Relaxed structures from a DFT study of these cases:
- bis(ethylcyclopentadienyl)ruthenium adsorbed on a full inhibitor layer of acetic acid (bound by AcOH + OH* → C2H3O2* + H2O; 5.4 per nm²), less one molecule per cell, on amorphous Al2O3 with 7.2 OH per nm²
- the reaction O-H* + Ru(EtCp)2 → O-Ru(EtCp)* + EtCpH (Ru(EtCp)2 = bis(ethylcyclopentadienyl)ruthenium) at a full inhibitor layer of acetic acid (bound by AcOH + OH* → C2H3O2* + H2O; 5.4 per nm²), less one molecule per cell, on amorphous Al2O3 with 7.2 OH per nm²
- the reaction O-H* + Ru(EtCp)2 → O-Ru(EtCp)* + EtCpH (Ru(EtCp)2 = bis(ethylcyclopentadienyl)ruthenium) at a full inhibitor layer of acetic acid (bound by AcOH + OH* → C2H3O2* + H2O; 5.4 per nm²) on amorphous Al2O3 with 7.2 OH per nm²
- the reaction [C2H3O2]* + Ru(EtCp)2 → EtCp* + [C2H3O2]Ru(EtCp)* (Ru(EtCp)2 = bis(ethylcyclopentadienyl)ruthenium) at a full inhibitor layer of acetic acid (bound by AcOH + OH* → C2H3O2* + H2O; 5.4 per nm²), less one molecule per cell, on amorphous Al2O3 with 7.2 OH per nm²
- the reaction [C2H3O2]* + Ru(EtCp)2 → EtCp* + [C2H3O2]Ru(EtCp)* (Ru(EtCp)2 = bis(ethylcyclopentadienyl)ruthenium) at a full inhibitor layer of acetic acid (bound by AcOH + OH* → C2H3O2* + H2O; 5.4 per nm²) on amorphous Al2O3 with 7.2 OH per nm²
- bis(ethylcyclopentadienyl)ruthenium adsorbed on a full inhibitor layer of acetic acid (bound by AcOH + OH* → C2H3O2* + H2O; 5.4 per nm²) on amorphous Al2O3 with 7.2 OH per nm²

They can include metastable forms and reference structures, such as a clean host or a free molecule. Learned potentials proposed many of the starting structures, and made any amorphous part.

A slab (Al36C24H42O66Ru), relaxed in r2SCAN+rVV10 with the first 52 atoms held:
169
Lattice="10.3634 0 0 -0.0736 10.699 0 0 0 32.5" pbc="T T F"
H 0.559 4.656 6
H 9.607 0.713 6.199
H 5.632 10.403 6.731
O 0.467 5.129 6.829
O 9.748 10.666 6.761
H 9.216 6.821 7.071
O 5.081 10.394 7.52
H 5.85 3.325 7.611
H 1.074 0.032 7.696
O 8.667 6.339 7.703
O 9.895 2.857 7.856
O 7.309 9.059 7.923
O 7.394 1.112 8.008
O 5.21 2.731 8.013
O 2.407 3.369 8.13
Al 9.449 4.684 8.081
Al 1.776 5.05 8.104
O 2.843 6.349 8.106
Al 8.641 10.293 8.097
O 1.708 0.529 8.281
Al 1.059 2.227 8.485
Al 5.694 1.061 8.626
O 7.882 4.029 8.639
O 9.609 8.793 8.656
Al 8.473 2.212 8.85
Al 5.698 9.097 8.78
Al 8.071 7.672 8.858
O 3.776 9.044 9.201
Al 3.864 3.176 9.336
O 0.419 4.942 9.326
O 9.387 0.712 9.424
Al 3.141 7.388 9.432
O 4.031 1.361 9.509
O 6.329 7.542 9.528
Al 2.936 10.63 9.5
O 5.972 10.427 9.972
Al 6.879 4.149 10.114
O 0.801 2.328 10.245
O 5.134 4.168 10.174
Al 10.305 8.272 10.16
O 1.593 7.613 10.329
O 9.011 7.104 10.36
O 7.605 2.534 10.503
O 2.728 4.054 10.619
Al 0.226 0.58 10.739
O 4.096 6.629 10.674
Al 0.954 4.024 10.781
O 1.936 10.629 10.955
O 7.274 5.504 11.122
Al 5.875 6.843 11.183
O 9.971 9.604 11.252
Al 4.009 4.947 11.604
Al 8.893 5.905 11.666
Al 5.868 10.199 11.66
O 10.034 4.516 11.904
Al 8.039 1.847 12.085
Al 1.994 7.287 12.1
O 6.366 8.508 12.124
O 9.73 1.274 12.236
O 6.893 0.627 12.567
O 2.447 5.639 12.565
O 5.272 5.921 12.602
O 4.408 10.616 12.61
O 0.31 7.458 12.711
Al 2.563 10.406 12.711
O 4.526 3.604 12.814
Al 10.072 9.117 12.91
O 2.871 8.545 13.03
O 7.71 3.193 13.191
O 2.337 1.426 13.39
O 8.574 5.897 13.412
O 0.869 10.224 13.552
Al 0.408 1.239 13.725
Al 3.555 2.566 13.835
Al 6.074 3.418 13.785
Al 9.473 4.279 13.751
Al 6.955 8.593 13.834
O 8.727 8.57 13.92
Al 5.393 0.277 14.203
O 0.167 2.903 14.228
Al 2.138 5.385 14.293
Al 5.119 6.102 14.295
Al 9.673 6.933 14.397
O 5.152 2.001 14.549
O 0.433 5.517 14.587
O 5.604 7.744 14.612
Al 3.702 8.332 14.657
O 3.459 6.471 14.845
O 6.814 10.125 14.789
O 2.746 3.789 14.862
O 6.099 4.799 14.988
O 4.154 9.986 15.127
O 9.595 0.915 15.296
O 0.487 8.016 15.367
O 8.699 3.992 15.472
H 2.095 3.515 15.57
H 2.328 1.302 15.805
O 8.367 6.717 15.819
Al 8.16 10.629 15.797
Al 9.787 2.669 15.905
Al 7.553 5.14 16.003
O 2.478 8.472 16.145
C 1.295 8.003 16.316
H 8.29 7.491 16.405
O 0.921 3.271 16.722
H 5.5 8.202 16.679
C 2.542 1.087 16.838
O 7.3 0.994 16.949
O 8.46 9.253 16.942
H 4.548 2.05 17.188
Ru 3.542 10.04 17.294
H 0.738 10.509 17.398
O 8.898 2.419 17.549
C 3.74 1.437 17.559
H 1.394 6.393 17.619
C 0.947 7.396 17.617
C 4.983 8.327 17.622
C 1.753 0.262 17.676
O 6.947 5 17.675
H 10.241 7.265 17.725
C 7.854 1.781 17.793
C 1.442 3.72 17.848
O 2.367 4.518 17.818
H 3.469 6.779 18.058
C 8.674 9.448 18.236
H 5.103 6.282 18.276
H 6.025 10.121 18.333
C 4.439 7.15 18.397
H 1.394 7.95 18.441
C 5.299 9.341 18.528
O 8.963 5.331 18.58
C 7.761 5.164 18.7
H 7.474 7.723 18.675
O 9.192 10.462 18.674
C 3.631 0.831 18.849
C 2.41 0.083 18.947
H 6.245 2.512 18.945
H 0.474 2.213 19.038
C 7.176 1.965 19.109
C 0.884 3.212 19.141
C 8.233 8.341 19.146
H 0.074 3.885 19.433
H 9.085 7.713 19.412
H 6.931 0.993 19.534
H 4.374 0.898 19.63
H 7.816 2.519 19.789
C 4.431 7.628 19.822
H 1.664 3.242 19.899
H 2.295 5.809 19.905
C 4.943 8.874 19.873
H 1.011 9.408 19.865
C 7.08 5.188 20.042
H 6.186 4.568 20.052
H 7.837 8.777 20.061
H 6.766 6.216 20.243
C 1.783 10.118 20.167
H 2.578 9.546 20.65
H 0.361 0.879 20.766
H 7.776 4.887 20.823
C 2.435 6.403 20.809
H 1.777 7.272 20.758
H 5.058 9.462 20.778
C 3.9 6.825 20.964
H 4.499 5.913 21.07
C 1.243 0.391 21.179
H 1.96 1.162 21.47
H 2.123 5.797 21.663
H 4.033 7.393 21.891
H 0.868 10.549 22.078

A slab (Al36C17H32O66Ru), relaxed in r2SCAN+rVV10 with the first 52 atoms held:
152
Lattice="10.3634 0 0 -0.0736 10.699 0 0 0 32.5" pbc="T T F"
H 0.559 4.656 6
H 9.607 0.713 6.199
H 5.632 10.403 6.731
O 0.467 5.129 6.829
O 9.748 10.666 6.761
H 9.216 6.821 7.071
O 5.081 10.394 7.52
H 5.85 3.325 7.611
H 1.074 0.032 7.696
O 8.667 6.339 7.703
O 9.895 2.857 7.856
O 7.309 9.059 7.923
O 7.394 1.112 8.008
O 5.21 2.731 8.013
O 2.407 3.369 8.13
Al 9.449 4.684 8.081
Al 1.776 5.05 8.104
O 2.843 6.349 8.106
Al 8.641 10.293 8.097
O 1.708 0.529 8.281
Al 1.059 2.227 8.485
Al 5.694 1.061 8.626
O 7.882 4.029 8.639
O 9.609 8.793 8.656
Al 8.473 2.212 8.85
Al 5.698 9.097 8.78
Al 8.071 7.672 8.858
O 3.776 9.044 9.201
Al 3.864 3.176 9.336
O 0.419 4.942 9.326
O 9.387 0.712 9.424
Al 3.141 7.388 9.432
O 4.031 1.361 9.509
O 6.329 7.542 9.528
Al 2.936 10.63 9.5
O 5.972 10.427 9.972
Al 6.879 4.149 10.114
O 0.801 2.328 10.245
O 5.134 4.168 10.174
Al 10.305 8.272 10.16
O 1.593 7.613 10.329
O 9.011 7.104 10.36
O 7.605 2.534 10.503
O 2.728 4.054 10.619
Al 0.226 0.58 10.739
O 4.096 6.629 10.674
Al 0.954 4.024 10.781
O 1.936 10.629 10.955
O 7.274 5.504 11.122
Al 5.875 6.843 11.183
O 9.971 9.604 11.252
Al 4.009 4.947 11.604
Al 5.883 10.187 11.647
Al 8.887 5.909 11.666
O 10.019 4.517 11.882
Al 8.059 1.85 12.083
Al 2.011 7.248 12.119
O 6.399 8.522 12.148
O 9.737 1.255 12.241
O 6.886 0.637 12.578
O 5.278 5.941 12.606
O 4.426 10.641 12.561
O 4.592 3.577 12.73
O 2.478 5.626 12.65
O 0.325 7.461 12.721
Al 2.585 10.398 12.688
Al 10.092 9.115 12.909
O 2.906 8.548 12.992
O 7.756 3.2 13.187
O 2.359 1.415 13.351
O 8.557 5.909 13.409
O 0.9 10.205 13.555
Al 0.455 1.228 13.713
Al 3.616 2.535 13.738
Al 6.107 3.456 13.736
Al 9.491 4.281 13.728
Al 6.997 8.629 13.865
O 8.767 8.572 13.959
Al 5.503 0.343 14.104
O 0.192 2.9 14.187
Al 5.158 6.147 14.297
Al 9.695 6.916 14.389
O 5.213 2.031 14.502
Al 2.157 5.395 14.47
O 0.404 5.48 14.505
O 5.642 7.795 14.648
Al 3.752 8.352 14.601
O 2.837 3.738 14.776
O 3.515 6.532 14.847
O 6.869 10.184 14.81
O 6.135 4.82 14.934
O 4.182 10.065 15.019
O 9.674 0.917 15.292
H 2.184 3.364 15.416
O 0.557 7.918 15.427
O 8.73 3.968 15.511
Al 8.226 10.667 15.824
Al 9.874 2.67 15.87
O 8.441 6.671 15.867
Al 7.56 5.124 15.989
O 2.52 8.64 16.061
C 1.35 8.162 16.343
H 8.306 7.473 16.402
O 1.064 3.302 16.649
O 1.943 5.341 16.659
O 8.448 9.251 16.921
Ru 3.512 10.298 16.94
O 7.523 1.075 17.054
H 5.101 1.988 17.204
C 1.394 4.412 17.26
O 9.205 2.417 17.609
O 6.733 5.011 17.555
H 2.432 2.072 17.653
C 4.527 1.283 17.786
C 1.017 7.94 17.772
C 8.148 1.815 17.896
H 0.174 7.257 17.853
C 3.116 1.333 18.034
H 0.771 8.897 18.231
C 8.646 9.405 18.223
H 1.892 7.53 18.271
H 5.937 10.395 18.329
C 5 0.068 18.379
C 1.118 4.475 18.725
H 6.951 8.176 18.689
O 9.348 10.286 18.687
C 2.734 0.202 18.823
C 7.195 5.13 18.773
H 0.046 4.644 18.861
O 8.38 5.257 19.045
C 3.82 10.097 19.025
H 8.507 7.451 19.056
C 7.949 8.39 19.077
H 6.532 2.295 19.186
H 1.351 3.518 19.192
H 1.677 5.283 19.19
H 4.486 8.092 19.226
H 1.656 10.682 19.159
C 7.573 1.981 19.262
H 5.325 4.438 19.585
H 7.584 1.014 19.764
H 8.158 2.7 19.827
C 6.122 5.138 19.83
C 3.937 8.835 19.815
H 5.677 6.137 19.852
H 2.942 8.422 19.994
H 7.901 8.735 20.107
H 6.547 4.926 20.808
H 5.642 9.483 20.993
C 4.646 9.066 21.151
H 4.752 8.134 21.709
H 4.086 9.771 21.768
